Relaxed structures: PbSnO3/LaScO3 on PbSnO3(001)

Each layer is strained to the substrate's lattice, and an alloy is one ordered cell. In a superlattice, the layers' middles were held while the interfaces relaxed.

Bulk LaScO3, strained in its (001) plane, started from a⁻a⁻c⁻ tilts (LaScO3), relaxed in r2SCAN:
{"group": "C2/c", "cell": {"a": 9.927, "b": 5.759, "c": 5.759, "beta": 125.46}, "sites": [["La", "4e", 0, 0.2664, 0.25], ["O", "4e", 0, 0.1423, 0.75], ["O", "8f", 0.1897, 0.4998, 0.6895], ["Sc", "4c", 0.25, 0.25, 0]]}
